Relaxed point defects in Ca6GeO8 (Fm-3m)

Each is one defect in a periodic cell, named by the atoms that it adds and removes. Nearby atoms may have rearranged, and its site needn't be the most stable one. Unless it was free, the lattice is the bulk crystal's, which may come from another functional.

Ge in place of one O atom (Ca36Ge7O47, charge +2), loosely relaxed in r2SCAN:
90
Lattice="9.3997 -4.6998 4.6998 9.3997 4.6998 -4.6998 4.6998 9.3997 4.6998" pbc="T T T"
O 9.416 4.695 -2.772
Ca 4.692 2.305 -2.305
O 7.048 2.346 -2.344
Ca 9.387 2.328 -2.329
O 11.741 2.347 -2.347
Ca 7.019 4.683 -2.318
Ca 11.72 4.7 -2.283
O 11.734 7.042 -2.347
Ca 11.756 9.407 -2.336
O 7.539 -0.012 0.012
Ge 9.434 -0.007 0.007
O 11.388 -0.002 0.002
O 16.73 0 -0.001
Ge 18.6 -0.003 0.004
O 9.415 1.983 0.003
Ca 7.009 2.307 0.004
Ca 11.739 2.333 0.008
Ca 16.434 2.366 -0.002
O 4.677 2.824 0.03
O 14.086 2.813 -0.02
O 6.678 4.704 0.009
O 12.189 4.698 0.006
O 15.97 4.694 -0.02
O 14.085 6.581 -0.01
Ca 7.057 7.037 -0.006
Ca 16.414 7.015 -0.002
Ca 11.74 7.078 0.012
O 9.399 7.397 -0.025
O 11.376 9.391 -0.004
Ca 11.72 11.716 0.018
O 14.116 12.173 0.005
Ge 4.442 -0.082 0.082
Ge 14.082 4.698 0.269
O 9.377 9.37 1.878
O 18.786 9.418 1.886
O 4.649 0.015 2.009
O 9.42 -0.007 1.991
O 4.7 4.725 2.002
O 14.088 4.695 2.119
Ca 9.4 -2.338 2.338
Ca 7.039 -0.003 2.311
Ca 11.764 -0.01 2.349
Ca 9.39 2.301 2.317
O 16.438 2.345 2.333
Ca 4.683 2.376 2.342
Ca 7.041 4.688 2.322
O 16.445 7.045 2.339
Ca 9.382 7.058 2.325
O 7.038 -2.359 2.361
O 7.043 2.344 2.368
Ca 14.094 2.315 2.383
O 11.746 2.36 2.355
Ca 18.792 2.35 2.354
Ca 11.715 4.702 2.384
Ca 16.465 4.694 2.388
Ca 4.693 7.045 2.35
O 7.033 7.046 2.358
O 11.742 7.033 2.357
Ca 18.793 7.016 2.387
Ca 14.09 7.082 2.398
Ca 11.709 9.397 2.392
Ca 16.439 9.393 2.367
O 14.096 0.003 2.735
O 18.799 4.692 2.727
O 14.115 9.396 2.719
O 9.386 4.709 2.817
O 9.414 -2.773 4.699
Ca 11.741 -2.268 4.706
O 12.112 0.023 4.71
Ge 14.102 0.023 4.714
O 14.1 1.974 4.708
Ca 11.766 2.312 4.706
O 9.388 2.584 4.706
Ge 9.383 4.434 4.7
O 7.49 4.692 4.702
O 11.272 4.719 4.705
O 16.811 4.69 4.677
Ge 18.8 4.684 4.679
O 18.796 6.664 4.698
Ca 7.021 6.982 4.7
Ca 11.738 7.088 4.704
Ca 16.464 7.052 4.708
O 9.349 7.39 4.685
O 14.12 7.408 4.707
Ca 11.734 4.703 7.033
Ca 16.441 4.692 6.968
Ca 9.382 7.062 7.036
O 11.738 2.368 7.055
O 16.44 7.03 7.068
O 14.113 4.701 7.475

Ge in place of one O atom (Ca36Ge7O47, charge +4), loosely relaxed in r2SCAN:
90
Lattice="9.3997 -4.6998 4.6998 9.3997 4.6998 -4.6998 4.6998 9.3997 4.6998" pbc="T T T"
O 9.454 4.7 -2.826
O 7.072 2.359 -2.359
Ca 9.387 2.351 -2.351
O 11.736 2.351 -2.35
O 11.753 7.018 -2.359
Ca 4.707 2.336 -2.336
Ca 14.088 2.315 -2.315
Ca 9.41 7.062 -2.347
Ca 11.736 4.708 -2.225
Ge 9.682 0.002 -0.002
O 11.526 -0.003 0.003
O 16.688 0.009 -0.009
Ge 18.523 0.005 -0.004
O 9.383 1.886 -0.004
Ca 7.01 2.371 -0.008
Ca 11.776 2.358 0.024
Ca 16.432 2.383 0.005
O 4.706 2.79 0.018
O 14.089 2.824 -0.006
Ge 4.72 4.721 0.019
O 6.693 4.708 0.006
O 12.189 4.701 0.02
O 15.978 4.696 -0.023
O 14.088 6.581 -0.005
Ca 7.064 7.041 -0.006
Ca 16.424 7.009 -0.002
Ca 11.744 7.084 0.01
O 9.41 7.41 -0.014
Ge 9.421 9.381 -0.021
O 11.393 9.394 -0.008
O 14.154 12.227 0.001
Ge 14.094 4.705 0.282
O 9.359 -0.003 1.874
O 9.406 9.382 1.91
O 4.641 -0.025 2.028
O 4.711 4.714 1.991
O 14.099 4.701 2.128
Ca 7.006 0.006 2.329
Ca 9.391 2.313 2.332
O 16.457 2.349 2.327
Ca 4.695 2.385 2.346
O 11.74 2.351 2.348
Ca 7.044 4.69 2.316
Ca 4.709 7.047 2.338
Ca 9.394 7.053 2.314
O 16.44 7.052 2.349
Ca 11.712 9.407 2.328
Ca 16.476 9.376 2.342
O 7.049 -2.351 2.35
Ca 9.407 -2.351 2.351
O 11.738 -2.362 2.361
Ca 11.802 -0.004 2.384
Ca 16.413 0.002 2.382
O 7.057 2.337 2.358
Ca 14.11 2.322 2.4
Ca 2.365 4.707 2.36
Ca 11.724 4.702 2.391
Ca 16.482 4.691 2.396
O 11.756 7.042 2.363
Ca 18.809 7.001 2.379
O 7.053 7.059 2.382
Ca 14.09 7.068 2.388
O 14.105 0.004 2.748
O 18.811 4.688 2.729
O 9.388 4.706 2.819
O 14.083 9.404 2.814
O 11.09 9.454 4.644
O 9.451 -2.817 4.696
Ca 11.795 -2.255 4.705
O 12.129 0.007 4.711
O 14.112 1.972 4.712
Ca 11.783 2.305 4.709
O 9.399 2.575 4.699
Ge 9.394 4.42 4.695
O 7.488 4.68 4.7
O 11.278 4.723 4.704
O 16.83 4.689 4.694
O 18.805 6.652 4.697
Ca 7.036 6.925 4.692
Ca 16.502 7.016 4.704
Ca 21.113 7.018 4.698
Ca 11.708 7.069 4.694
O 9.342 7.37 4.723
O 14.059 7.526 4.704
Ge 9.253 9.245 4.852
O 9.39 4.707 6.576
Ca 11.733 4.695 7.017
Ca 16.495 4.695 6.955
O 11.756 2.373 7.051
O 14.151 4.704 7.518

Ge in place of one O atom (Ca36Ge7O47, charge +6), loosely relaxed in r2SCAN:
90
Lattice="9.3997 -4.6998 4.6998 9.3997 4.6998 -4.6998 4.6998 9.3997 4.6998" pbc="T T T"
O 9.456 4.697 -2.827
O 7.052 2.355 -2.355
O 11.729 2.364 -2.363
O 11.73 7.038 -2.362
Ca 4.688 2.326 -2.327
Ca 9.395 2.347 -2.346
Ca 7.016 4.689 -2.328
Ca 11.756 4.701 -2.214
O 6.757 0 0.003
Ge 9.658 -0.001 0.001
O 11.516 -0.001 0.002
O 16.667 0.002 -0.001
Ge 18.5 0.001 -0.001
O 4.608 1.857 0
O 9.378 1.89 -0.003
Ca 7.051 2.358 -0.002
Ca 11.764 2.355 0.007
Ca 16.413 2.378 -0.011
O 14.079 2.84 -0.03
O 6.603 4.688 0.004
O 12.176 4.707 0.014
O 15.963 4.7 -0.019
O 14.075 6.581 -0.028
Ca 16.41 7.017 -0.01
Ca 7.082 7.057 -0.007
Ca 11.745 7.066 0.017
O 9.404 7.516 0.026
O 11.304 9.396 0.011
Ca 11.717 11.729 0.011
O 14.153 12.225 0.004
Ge 14.08 4.713 0.281
O 4.616 0 1.863
O 9.379 -0.004 1.887
O 4.704 4.673 1.882
O 14.085 4.707 2.124
Ca 4.684 -2.326 2.329
Ca 9.396 -2.346 2.346
Ca 4.686 2.323 2.327
O 7.044 2.347 2.346
Ca 9.389 2.315 2.325
O 16.45 2.34 2.341
Ca 18.801 2.325 2.316
Ca 2.385 4.708 2.344
Ca 7.044 4.682 2.333
Ca 16.445 4.7 2.342
Ca 18.794 7.048 2.344
Ca 11.746 9.4 2.343
Ca 16.465 9.393 2.346
O 11.732 -2.363 2.363
Ca 7.049 -0.002 2.363
Ca 11.77 0.005 2.357
O 11.746 2.348 2.35
Ca 14.094 2.355 2.352
Ca 11.708 4.708 2.382
O 16.446 7.049 2.352
O 7.03 7.061 2.362
Ca 9.387 7.076 2.378
O 11.744 7.052 2.352
Ca 14.088 7.075 2.385
O 18.813 4.691 2.577
O 14.099 -0.032 2.843
O 9.374 4.73 2.82
O 9.317 9.401 2.835
O 14.077 9.404 2.811
Ge 18.817 4.687 4.421
O 9.456 -2.828 4.697
Ca 11.752 -2.209 4.7
O 12.216 0.012 4.707
Ge 14.117 0.284 4.712
O 14.112 2.127 4.709
Ca 11.746 2.359 4.7
O 9.386 2.573 4.693
Ge 9.38 4.415 4.687
O 7.477 4.685 4.694
O 11.263 4.721 4.699
O 16.917 4.693 4.688
O 18.799 6.558 4.73
Ca 7.051 6.913 4.699
Ca 11.749 7.041 4.7
Ca 16.468 7.042 4.695
O 9.305 7.542 4.702
O 14.078 7.511 4.704
Ge 9.631 9.399 4.699
O 9.379 4.732 6.559
Ca 16.457 4.699 6.911
Ca 11.712 4.71 7.022
O 11.749 2.359 7.06
Ca 14.101 2.386 7.073
O 11.751 7.043 7.055
O 14.159 4.704 7.53

Ge in place of one O atom (Ca36Ge7O47, charge -2, atomic moments summing to 1.1 μB), relaxed in r2SCAN:
90
Lattice="9.3997 -4.6998 4.6998 9.3997 4.6998 -4.6998 4.6998 9.3997 4.6998" pbc="T T T"
O 9.359 4.7 -2.443
O 7.004 2.344 -2.345
O 11.717 2.346 -2.347
Ca 7.048 4.694 -2.324
Ca 11.697 4.698 -2.261
O 11.714 7.051 -2.349
O 14.063 4.701 -1.817
Ge 0.009 0.008 0.006
O 7.559 0.001 -0.002
O 9.408 1.982 0.005
Ca 6.996 2.314 -0.006
Ca 11.728 2.356 0.005
Ca 16.446 2.38 -0.009
O 14.072 2.712 0.03
O 4.668 2.87 -0.01
O 6.661 4.722 0.004
O 16.047 4.708 0.026
O 14.059 6.694 0.034
Ca 16.397 7.031 -0.009
Ca 11.709 7.06 0.011
O 9.37 7.425 -0.018
O 11.359 9.392 -0.024
Ca 11.752 11.721 0.004
O 14.057 11.819 0.001
O 12.083 4.703 0.053
Ge 14.072 4.705 0.058
O 9.367 9.407 1.829
O 9.406 0.003 1.981
O 4.671 4.715 1.97
O 14.071 4.705 1.998
O 18.772 9.368 1.985
O 6.998 -2.343 2.342
O 11.716 -2.347 2.346
Ca 6.987 -0.006 2.309
Ca 4.65 2.312 2.312
O 7.009 2.335 2.34
Ca 9.367 2.328 2.332
Ca 14.076 2.348 2.346
Ca 18.766 2.339 2.336
O 16.41 2.352 2.346
Ca 7.009 4.687 2.338
Ca 16.433 4.697 2.34
O 7.014 7.046 2.346
O 16.423 7.044 2.345
Ca 16.428 9.393 2.341
Ca 11.729 0.002 2.355
O 11.724 2.353 2.354
Ca 11.696 4.707 2.366
Ca 21.144 4.706 2.352
Ca 9.349 7.086 2.386
O 11.708 7.057 2.363
Ca 14.066 7.066 2.37
Ca 18.776 7.053 2.351
Ca 11.695 9.404 2.384
Ca 9.358 11.722 2.375
Ca 14.063 11.743 2.351
O 14.077 0.025 2.703
O 9.359 4.664 2.704
O 18.781 4.707 2.719
O 14.108 9.393 2.717
O 9.354 -2.43 4.697
Ca 11.696 -2.267 4.695
O 12.086 0.044 4.696
Ge 14.084 0.048 4.696
O 14.081 1.978 4.691
Ca 16.442 2.347 4.694
Ca 11.734 2.359 4.701
O 9.371 2.698 4.692
O 7.384 4.644 4.695
Ge 9.372 4.639 4.693
O 11.345 4.672 4.689
O 16.787 4.702 4.653
Ge 18.784 4.702 4.651
O 9.362 6.515 4.697
O 18.777 6.695 4.673
Ca 6.992 6.959 4.7
Ca 16.429 7.043 4.696
Ca 11.687 7.089 4.703
O 14.105 7.417 4.694
Ge 9.018 9.392 4.706
Ge 14.125 9.399 4.699
O 16.081 9.399 4.699
O 21.592 9.401 4.696
O 11.71 2.352 7.046
Ca 11.749 4.706 7.016
Ca 16.392 4.702 6.965
Ca 9.355 7.078 7.018
Ca 14.061 7.052 7.041
Ca 14.066 2.365 7.063
O 14.054 4.703 7.107

Ge in place of one O atom (Ca36Ge7O47, charge -4), loosely relaxed in r2SCAN:
90
Lattice="9.3997 -4.6998 4.6998 9.3997 4.6998 -4.6998 4.6998 9.3997 4.6998" pbc="T T T"
Ge 9.416 4.71 -4.641
O 9.366 4.697 -2.513
O 7.009 2.347 -2.345
O 11.709 2.327 -2.323
Ca 7.029 4.691 -2.326
Ca 11.762 4.698 -2.285
O 11.707 7.071 -2.328
O 14.075 4.692 -1.719
Ge 4.229 -0.009 0.013
O 7.568 0 0
Ge 9.426 -0.004 0.003
O 11.377 -0.001 0
O 9.404 1.986 0.006
Ca 6.948 2.29 -0.006
Ca 11.736 2.359 0.007
Ca 16.437 2.379 -0.014
O 4.68 2.968 -0.02
O 6.699 4.747 -0.004
Ca 16.367 7.023 -0.016
Ca 7.065 7.061 0.002
Ca 11.707 7.061 0.016
O 9.376 7.411 -0.048
O 11.39 9.397 -0.048
Ca 11.746 11.72 0.006
O 14.061 11.821 0.017
O 14.071 2.692 0.064
O 12.062 4.699 0.081
Ge 14.069 4.706 0.108
O 16.077 4.704 0.055
O 14.054 6.706 0.069
O 9.376 9.416 1.733
O 9.405 -0.001 1.984
O 4.68 4.748 1.98
O 14.066 4.709 2.036
O 18.772 9.337 2.005
Ca 4.636 2.246 2.243
O 6.998 -2.344 2.346
O 11.713 -2.326 2.33
Ca 6.939 -0.011 2.288
O 7.003 2.328 2.339
Ca 9.355 2.312 2.324
Ca 18.78 2.341 2.325
O 16.418 2.351 2.343
Ca 2.375 4.704 2.343
Ca 7.005 4.687 2.34
Ca 16.436 4.698 2.341
O 7.007 7.029 2.33
O 16.419 7.042 2.347
Ca 18.78 7.049 2.345
Ca 16.436 9.393 2.337
Ca 11.74 -0.002 2.36
O 11.719 2.354 2.357
Ca 14.077 2.356 2.354
Ca 11.663 4.716 2.375
O 11.702 7.061 2.372
Ca 14.054 7.076 2.387
Ca 11.645 9.405 2.41
Ca 9.345 11.667 2.427
Ca 14.068 11.729 2.352
Ca 9.33 7.159 2.457
O 14.082 0.057 2.677
O 9.351 4.63 2.69
O 18.79 4.707 2.684
O 14.104 9.391 2.716
O 16.78 4.707 4.625
Ge 18.796 4.702 4.606
O 18.782 6.718 4.643
O 9.357 -2.437 4.702
Ca 11.748 -2.293 4.695
O 12.074 0.07 4.692
Ge 14.097 0.094 4.698
O 14.089 2.01 4.691
Ca 11.739 2.36 4.704
O 9.367 2.661 4.689
O 7.364 4.615 4.699
Ge 9.367 4.592 4.692
O 11.368 4.645 4.687
O 9.369 6.42 4.705
Ca 7.041 6.984 4.701
Ca 16.44 7.037 4.702
Ca 11.637 7.109 4.709
O 14.105 7.419 4.696
O 21.584 9.401 4.696
O 11.716 2.355 7.047
Ca 11.753 4.711 7.01
O 14.054 4.709 7.017
Ca 16.426 4.705 6.991
Ca 14.067 7.038 7.039
Ca 9.343 7.122 6.971
Ca 14.079 2.392 7.076

Ge in place of one O atom (Ca36Ge7O47, charge +3, atomic moments summing to 0.5 μB), loosely relaxed in r2SCAN:
90
Lattice="9.3997 -4.6998 4.6998 9.3997 4.6998 -4.6998 4.6998 9.3997 4.6998" pbc="T T T"
O 9.429 4.696 -2.815
O 7.05 2.351 -2.351
O 11.746 2.359 -2.358
O 11.743 7.024 -2.355
Ca 4.692 2.327 -2.327
Ca 9.383 2.33 -2.329
Ca 14.086 2.343 -2.343
Ca 7.007 4.688 -2.308
Ca 11.757 9.408 -2.338
Ca 11.71 4.703 -2.233
O 7.476 -0.002 0.003
Ge 9.413 -0.004 0.004
O 11.377 -0.003 0.003
O 16.688 0.002 -0.002
Ge 18.53 -0.002 0.002
O 9.41 1.976 0
Ca 7.035 2.336 0.003
Ca 11.738 2.32 0.019
Ca 16.423 2.379 0.003
O 4.694 2.802 0.025
O 14.082 2.823 -0.023
Ge 4.709 4.72 0.015
O 6.682 4.709 0.008
O 12.187 4.698 0.015
O 15.968 4.693 -0.016
O 14.084 6.575 -0.012
Ca 7.057 7.038 -0.009
Ca 16.418 7.012 0.002
Ca 11.744 7.087 0.014
O 9.403 7.402 -0.023
Ge 9.409 9.385 -0.02
O 11.382 9.392 -0.008
Ca 11.707 11.708 0.012
O 14.129 12.215 0.004
Ge 4.353 -0.107 0.107
Ge 14.084 4.701 0.29
O 4.659 0.016 1.947
O 9.393 9.375 1.898
O 18.782 9.423 1.877
O 9.407 -0.01 1.976
O 4.703 4.723 1.998
O 14.092 4.695 2.131
Ca 9.404 -2.34 2.34
Ca 7.061 0.001 2.32
Ca 11.761 -0.005 2.345
Ca 9.395 2.299 2.318
O 16.445 2.345 2.328
Ca 4.694 2.393 2.343
Ca 7.045 4.686 2.313
O 16.447 7.044 2.34
Ca 9.394 7.057 2.307
O 7.035 -2.363 2.362
O 11.74 -2.375 2.375
O 7.046 2.344 2.37
Ca 14.095 2.314 2.392
O 11.747 2.361 2.356
Ca 18.797 2.358 2.355
Ca 11.718 4.698 2.388
Ca 16.471 4.696 2.398
O 11.745 7.03 2.356
Ca 18.795 7.009 2.387
O 7.043 7.055 2.376
Ca 14.094 7.082 2.401
Ca 11.735 9.397 2.365
Ca 16.438 9.381 2.38
O 14.095 0.003 2.745
O 18.805 4.688 2.726
O 14.11 9.4 2.725
O 9.384 4.712 2.826
O 9.427 -2.818 4.7
Ca 11.756 -2.238 4.703
O 12.123 0.016 4.712
O 14.106 1.975 4.712
Ca 11.772 2.303 4.704
O 9.392 2.569 4.706
Ge 9.384 4.41 4.699
O 7.487 4.685 4.702
O 11.268 4.716 4.707
O 16.823 4.688 4.684
O 18.795 6.656 4.698
Ca 7.01 6.934 4.698
Ca 11.761 7.08 4.698
Ca 16.46 7.055 4.705
O 14.107 7.423 4.71
O 9.359 7.453 4.684
Ca 16.456 4.697 6.938
Ca 14.097 2.345 7.042
Ca 11.724 4.697 7.021
O 11.746 2.371 7.055
O 14.128 4.7 7.518

Ge in place of one O atom (Ca36Ge7O47, charge +1, atomic moments summing to 0.6 μB), loosely relaxed in r2SCAN:
90
Lattice="9.3997 -4.6998 4.6998 9.3997 4.6998 -4.6998 4.6998 9.3997 4.6998" pbc="T T T"
O 9.387 4.695 -2.472
O 11.75 2.354 -2.353
O 11.743 7.029 -2.351
Ca 4.685 2.321 -2.321
O 7.024 2.338 -2.338
Ca 9.366 2.347 -2.346
Ca 14.085 2.343 -2.344
Ca 7.074 4.685 -2.321
Ca 11.667 4.701 -2.266
Ca 11.745 9.406 -2.341
Ge 0.029 -0.004 0.004
O 7.496 -0.008 0.008
Ge 9.417 -0.004 0.004
O 11.394 -0.001 0.001
O 16.923 0.001 0
O 9.41 1.966 0.008
Ca 7.029 2.337 -0.005
Ca 11.724 2.332 0.004
Ca 16.491 2.356 0.002
O 4.68 2.803 0.02
O 14.081 2.812 -0.016
O 6.669 4.704 0.016
O 12.191 4.697 0.012
O 15.954 4.699 -0.02
O 14.075 6.582 -0.008
Ca 7.046 7.041 -0.005
Ca 16.41 7.015 0
Ca 11.718 7.073 0
O 9.39 7.417 -0.009
O 11.369 9.384 -0.004
Ca 11.774 11.721 0.015
O 14.087 11.872 0.006
Ge 4.445 -0.104 0.104
Ge 14.08 4.695 0.281
O 9.38 9.381 1.898
O 18.781 9.416 1.888
O 4.67 0.006 1.98
O 9.413 -0.002 1.967
O 4.69 4.709 1.983
O 14.084 4.696 2.128
Ca 7.066 -0.01 2.329
Ca 9.388 2.302 2.318
Ca 18.777 2.341 2.343
Ca 4.675 2.38 2.332
O 16.414 2.354 2.34
Ca 7.018 4.7 2.326
O 16.438 7.047 2.335
Ca 9.375 7.068 2.32
O 7.01 -2.354 2.353
Ca 9.388 -2.358 2.358
O 11.741 -2.37 2.37
Ca 11.749 -0.016 2.358
O 7.039 2.345 2.371
Ca 14.096 2.301 2.379
O 11.738 2.365 2.353
Ca 11.71 4.701 2.385
Ca 16.479 4.688 2.383
O 11.738 7.029 2.355
Ca 18.796 7.021 2.4
O 7.043 7.05 2.371
Ca 14.087 7.082 2.398
Ca 11.729 9.405 2.364
Ca 16.424 9.397 2.368
O 14.096 -0.003 2.724
O 18.797 4.703 2.742
O 14.11 9.392 2.734
O 9.375 4.708 2.818
O 9.378 -2.452 4.702
Ca 11.696 -2.257 4.702
O 12.119 0.024 4.704
Ge 14.101 0.014 4.706
O 14.098 1.959 4.697
Ca 11.78 2.318 4.713
O 9.384 2.572 4.704
Ge 9.38 4.419 4.705
O 7.491 4.688 4.703
O 11.254 4.72 4.7
O 16.819 4.696 4.676
Ge 18.801 4.695 4.687
O 18.796 6.677 4.704
Ca 6.968 6.966 4.7
Ca 16.449 7.042 4.716
Ca 11.766 7.071 4.71
O 9.37 7.42 4.694
O 14.113 7.433 4.701
O 11.715 2.36 7.046
Ca 11.792 4.697 7.044
Ca 16.396 4.698 6.957
Ca 14.077 2.357 7.06
O 14.079 4.697 7.152

Ge in place of one O atom (Ca36Ge7O47, charge +5, atomic moments summing to 0.4 μB), loosely relaxed in r2SCAN:
90
Lattice="9.3997 -4.6998 4.6998 9.3997 4.6998 -4.6998 4.6998 9.3997 4.6998" pbc="T T T"
O 9.424 4.698 -2.796
O 7.053 2.358 -2.358
O 11.731 2.354 -2.353
O 11.734 7.046 -2.355
Ca 4.695 2.331 -2.33
Ca 9.392 2.349 -2.349
Ca 7.027 4.691 -2.332
Ca 11.75 4.7 -2.292
Ge 4.86 0 0
O 6.707 0 0.001
Ge 9.669 0 0
O 11.525 -0.001 0.001
O 16.711 0.001 -0.001
Ge 18.567 0.001 0
O 4.647 1.903 -0.001
O 9.38 1.888 -0.003
Ca 7.03 2.339 -0.001
Ca 11.766 2.367 -0.002
Ca 16.424 2.371 -0.01
O 14.085 2.833 -0.023
O 6.598 4.685 0.006
O 12.187 4.707 -0.007
O 15.964 4.702 -0.022
O 14.08 6.591 -0.021
Ca 16.412 7.021 -0.009
Ca 7.076 7.066 0.004
Ca 11.742 7.057 0.006
O 9.402 7.51 0.023
O 11.298 9.394 0.016
Ca 11.727 11.732 0.008
O 14.123 12.195 0.003
Ge 14.081 4.713 0.271
O 4.646 -0.002 1.903
O 9.38 -0.002 1.884
O 4.702 4.677 1.89
O 14.084 4.706 2.119
Ca 4.691 -2.331 2.332
Ca 9.393 -2.348 2.348
Ca 7.031 -0.002 2.339
Ca 4.693 2.325 2.327
Ca 9.385 2.318 2.323
Ca 14.095 2.349 2.349
O 16.445 2.349 2.348
Ca 18.802 2.325 2.318
Ca 2.376 4.696 2.334
Ca 7.042 4.693 2.343
Ca 16.443 4.7 2.345
O 11.75 7.044 2.344
Ca 16.466 9.402 2.334
O 7.052 -2.359 2.358
O 11.734 -2.353 2.353
Ca 11.769 -0.005 2.369
O 11.744 2.347 2.35
O 7.05 2.355 2.356
Ca 11.712 4.709 2.379
O 16.444 7.05 2.352
O 7.033 7.055 2.355
Ca 9.392 7.073 2.375
Ca 14.085 7.077 2.383
Ca 18.794 7.052 2.351
Ca 11.73 9.4 2.362
O 18.803 4.694 2.583
O 14.101 -0.024 2.833
O 9.38 4.722 2.809
O 9.347 9.401 2.797
O 14.079 9.403 2.812
Ge 18.813 4.687 4.431
O 9.425 -2.798 4.697
Ca 11.75 -2.291 4.699
O 12.218 -0.01 4.705
Ge 14.113 0.269 4.712
O 14.103 2.117 4.706
Ca 11.744 2.356 4.7
O 9.384 2.581 4.694
Ge 9.381 4.429 4.687
O 7.487 4.707 4.694
O 11.264 4.722 4.698
O 16.919 4.695 4.711
O 18.801 6.567 4.725
Ca 7.05 6.992 4.701
Ca 16.469 7.031 4.705
Ca 11.731 7.061 4.701
O 9.345 7.497 4.702
O 14.079 7.515 4.703
O 9.385 4.723 6.567
Ca 11.724 4.709 7.029
Ca 16.45 4.701 6.992
O 11.745 2.352 7.051
Ca 14.101 2.383 7.075
O 14.125 4.703 7.499

Ge in place of one O atom (Ca36Ge7O47, charge -1, atomic moments summing to 0.5 μB), relaxed in r2SCAN:
90
Lattice="9.3997 -4.6998 4.6998 9.3997 4.6998 -4.6998 4.6998 9.3997 4.6998" pbc="T T T"
O 9.4 4.694 -2.79
O 11.717 7.057 -2.35
Ca 4.642 2.267 -2.268
Ca 11.746 4.69 -2.251
O 14.085 4.723 -1.783
O 9.387 7.39 -0.055
O 9.391 1.986 -0.001
Ca 6.987 2.32 0.003
Ca 11.741 2.348 0.013
Ca 16.373 2.378 -0.015
O 14.072 2.717 0.033
O 4.692 2.919 0.024
O 6.696 4.74 -0.004
O 16.09 4.694 0.035
Ca 16.403 7.029 -0.006
Ca 11.732 7.064 0.015
O 11.396 9.401 -0.041
O 14.1 12.187 0.004
O 12.081 4.705 0.06
Ge 14.079 4.714 0.074
O 14.074 6.702 0.052
O 9.392 9.374 1.78
O 9.393 -0.005 1.989
O 14.082 4.706 2.004
O 4.687 4.754 2.009
O 18.772 9.363 1.981
Ca 6.981 0 2.319
Ca 11.748 0.009 2.341
Ca 4.66 2.331 2.333
O 7.012 2.333 2.34
Ca 9.372 2.324 2.329
O 16.438 2.338 2.33
Ca 18.79 2.344 2.337
Ca 7.033 4.682 2.333
Ca 16.431 4.701 2.343
O 7.017 7.048 2.34
O 16.433 7.042 2.348
Ca 18.777 7.042 2.337
Ca 16.442 9.385 2.349
Ca 16.38 -0.011 2.378
O 11.733 2.35 2.356
Ca 14.077 2.361 2.355
Ca 11.704 4.704 2.369
Ca 9.359 7.064 2.368
O 11.711 7.058 2.364
Ca 14.072 7.068 2.374
Ca 11.687 9.394 2.379
O 11.72 11.745 2.352
Ca 14.075 11.724 2.373
O 16.395 11.726 2.372
O 14.08 0.036 2.718
O 9.374 4.645 2.695
O 18.794 4.691 2.689
O 14.091 9.399 2.712
O 16.792 4.697 4.64
Ge 18.797 4.688 4.625
O 9.4 -2.786 4.69
Ca 11.75 -2.255 4.686
O 12.091 0.058 4.7
Ge 14.096 0.074 4.71
O 14.094 2.009 4.707
Ca 11.731 2.354 4.697
Ca 16.46 2.353 4.688
O 9.382 2.692 4.691
O 7.38 4.637 4.693
Ge 9.379 4.623 4.683
O 11.39 4.662 4.703
O 9.385 6.479 4.674
O 18.78 6.68 4.663
Ca 7.046 6.948 4.708
Ca 21.08 7.02 4.709
Ca 11.681 7.078 4.697
Ca 16.447 7.056 4.689
O 14.092 7.408 4.702
Ge 8.78 9.398 4.699
O 12.217 9.398 4.699
Ge 14.104 9.397 4.7
O 16.049 9.399 4.698
O 21.417 9.399 4.699
Ge 23.276 9.4 4.697
Ca 11.76 0.009 7.045
Ca 11.674 4.712 7.019
Ca 16.45 4.712 6.953
Ca 9.337 7.129 6.967
O 11.718 7.051 7.046
Ca 14.074 7.073 7.024
O 16.399 7.073 7.025
O 11.738 2.367 7.059
Ca 14.089 2.361 7.053
O 14.1 4.707 7.485
